Relaxed structures from a DFT study of IrF3 adsorbed on Ir(111)

They can include metastable forms and reference structures, such as a clean host or a free molecule. Learned potentials proposed many of the starting structures, and made any amorphous part.

A slab (F3Ir97), relaxed in rev-vdW-DF2 with the first 64 atoms held:
100
Lattice="10.9144 0 0 -5.4572 9.4522 0 0 0 27.5" pbc="T T F"
Ir 1.364 0.788 6
Ir 4.093 0.788 6
Ir 6.822 0.788 6
Ir 9.55 0.788 6
Ir 0 3.151 6
Ir 2.729 3.151 6
Ir 5.457 3.151 6
Ir 8.186 3.151 6
Ir -1.364 5.514 6
Ir 1.364 5.514 6
Ir 4.093 5.514 6
Ir 6.822 5.514 6
Ir -2.729 7.877 6
Ir 0 7.877 6
Ir 2.729 7.877 6
Ir 5.457 7.877 6
Ir 0 0 8.228
Ir 2.729 0 8.228
Ir 5.457 0 8.228
Ir 8.186 0 8.228
Ir -1.364 2.363 8.228
Ir 1.364 2.363 8.228
Ir 4.093 2.363 8.228
Ir 6.822 2.363 8.228
Ir -2.729 4.726 8.228
Ir 0 4.726 8.228
Ir 2.729 4.726 8.228
Ir 5.457 4.726 8.228
Ir -4.093 7.089 8.228
Ir -1.364 7.089 8.228
Ir 1.364 7.089 8.228
Ir 4.093 7.089 8.228
Ir 0 1.575 10.456
Ir 2.729 1.575 10.456
Ir 5.457 1.575 10.456
Ir 8.186 1.575 10.456
Ir -1.364 3.938 10.456
Ir 1.364 3.938 10.456
Ir 4.093 3.938 10.456
Ir 6.822 3.938 10.456
Ir -2.729 6.301 10.456
Ir 0 6.301 10.456
Ir 2.729 6.301 10.456
Ir 5.457 6.301 10.456
Ir -4.093 8.665 10.456
Ir -1.364 8.665 10.456
Ir 1.364 8.665 10.456
Ir 4.093 8.665 10.456
Ir 1.364 0.788 12.684
Ir 4.093 0.788 12.684
Ir 6.822 0.788 12.684
Ir 9.55 0.788 12.684
Ir 0 3.151 12.684
Ir 2.729 3.151 12.684
Ir 5.457 3.151 12.684
Ir 8.186 3.151 12.684
Ir -1.364 5.514 12.684
Ir 1.364 5.514 12.684
Ir 4.093 5.514 12.684
Ir 6.822 5.514 12.684
Ir -2.729 7.877 12.684
Ir 0 7.877 12.684
Ir 2.729 7.877 12.684
Ir 5.457 7.877 12.684
Ir 0.002 0.003 14.885
Ir 8.186 0 14.893
Ir -1.355 2.375 14.908
Ir 1.366 2.376 14.918
Ir 4.095 2.362 14.895
Ir 6.826 2.359 14.89
Ir -2.713 4.718 14.924
Ir 0.002 4.725 14.902
Ir 2.718 4.718 14.918
Ir 5.461 4.726 14.895
Ir -4.072 7.077 14.924
Ir -1.35 7.08 14.924
Ir 1.358 7.075 14.908
Ir 4.091 7.086 14.885
Ir -2.727 9.449 14.895
Ir 0.005 9.45 14.89
Ir 0.006 1.55 17.072
Ir 2.746 1.556 17.078
Ir 5.469 1.568 17.08
Ir 8.193 1.57 17.076
Ir 1.417 3.908 17.114
Ir 4.118 3.933 17.078
Ir 6.799 3.917 17.075
Ir -2.768 6.324 17.109
Ir 2.753 6.308 17.072
Ir 5.437 6.303 17.076
Ir -4.105 8.681 17.076
Ir -1.357 8.694 17.075
Ir 1.372 8.66 17.076
Ir 4.094 8.664 17.073
Ir -1.415 3.9 17.166
Ir 0.008 6.364 17.167
Ir -0.638 5.093 19.189
F -2.383 6.102 19.246
F 1.095 4.092 19.265
F -0.702 5.135 21.085

A slab (F3Ir97), relaxed in rev-vdW-DF2 with the first 64 atoms held:
100
Lattice="10.9144 0 0 -5.4572 9.4522 0 0 0 27.5" pbc="T T F"
Ir 1.364 0.788 6
Ir 4.093 0.788 6
Ir 6.822 0.788 6
Ir 9.55 0.788 6
Ir 0 3.151 6
Ir 2.729 3.151 6
Ir 5.457 3.151 6
Ir 8.186 3.151 6
Ir -1.364 5.514 6
Ir 1.364 5.514 6
Ir 4.093 5.514 6
Ir 6.822 5.514 6
Ir -2.729 7.877 6
Ir 0 7.877 6
Ir 2.729 7.877 6
Ir 5.457 7.877 6
Ir 0 0 8.228
Ir 2.729 0 8.228
Ir 5.457 0 8.228
Ir 8.186 0 8.228
Ir -1.364 2.363 8.228
Ir 1.364 2.363 8.228
Ir 4.093 2.363 8.228
Ir 6.822 2.363 8.228
Ir -2.729 4.726 8.228
Ir 0 4.726 8.228
Ir 2.729 4.726 8.228
Ir 5.457 4.726 8.228
Ir -4.093 7.089 8.228
Ir -1.364 7.089 8.228
Ir 1.364 7.089 8.228
Ir 4.093 7.089 8.228
Ir 0 1.575 10.456
Ir 2.729 1.575 10.456
Ir 5.457 1.575 10.456
Ir 8.186 1.575 10.456
Ir -1.364 3.938 10.456
Ir 1.364 3.938 10.456
Ir 4.093 3.938 10.456
Ir 6.822 3.938 10.456
Ir -2.729 6.301 10.456
Ir 0 6.301 10.456
Ir 2.729 6.301 10.456
Ir 5.457 6.301 10.456
Ir -4.093 8.665 10.456
Ir -1.364 8.665 10.456
Ir 1.364 8.665 10.456
Ir 4.093 8.665 10.456
Ir 1.364 0.788 12.684
Ir 4.093 0.788 12.684
Ir 6.822 0.788 12.684
Ir 9.55 0.788 12.684
Ir 0 3.151 12.684
Ir 2.729 3.151 12.684
Ir 5.457 3.151 12.684
Ir 8.186 3.151 12.684
Ir -1.364 5.514 12.684
Ir 1.364 5.514 12.684
Ir 4.093 5.514 12.684
Ir 6.822 5.514 12.684
Ir -2.729 7.877 12.684
Ir 0 7.877 12.684
Ir 2.729 7.877 12.684
Ir 5.457 7.877 12.684
Ir -1.361 2.373 14.899
Ir 1.366 2.363 14.903
Ir 4.096 2.359 14.895
Ir 6.822 2.363 14.9
Ir -2.721 4.736 14.913
Ir 0.002 4.735 14.905
Ir 2.733 4.723 14.896
Ir 5.462 4.725 14.895
Ir -4.08 7.085 14.906
Ir -1.362 7.088 14.903
Ir 1.358 7.083 14.905
Ir 4.094 7.088 14.903
Ir -5.446 9.446 14.902
Ir -2.719 9.442 14.906
Ir -0.005 9.441 14.913
Ir 2.722 9.444 14.899
Ir 0.007 1.568 17.082
Ir 2.741 1.577 17.081
Ir 5.469 1.575 17.084
Ir 8.199 1.568 17.08
Ir -1.351 3.904 17.084
Ir 1.383 3.924 17.084
Ir 4.109 3.929 17.083
Ir 6.828 3.928 17.084
Ir -2.778 6.263 17.147
Ir 0.084 6.253 17.147
Ir 2.751 6.292 17.084
Ir 5.462 6.289 17.081
Ir -4.111 8.675 17.083
Ir -1.356 8.727 17.147
Ir 1.401 8.67 17.084
Ir 4.103 8.663 17.082
Ir -1.343 7.077 19.024
F -2.643 6.323 20.244
F -0.04 6.325 20.246
F -1.34 8.58 20.244
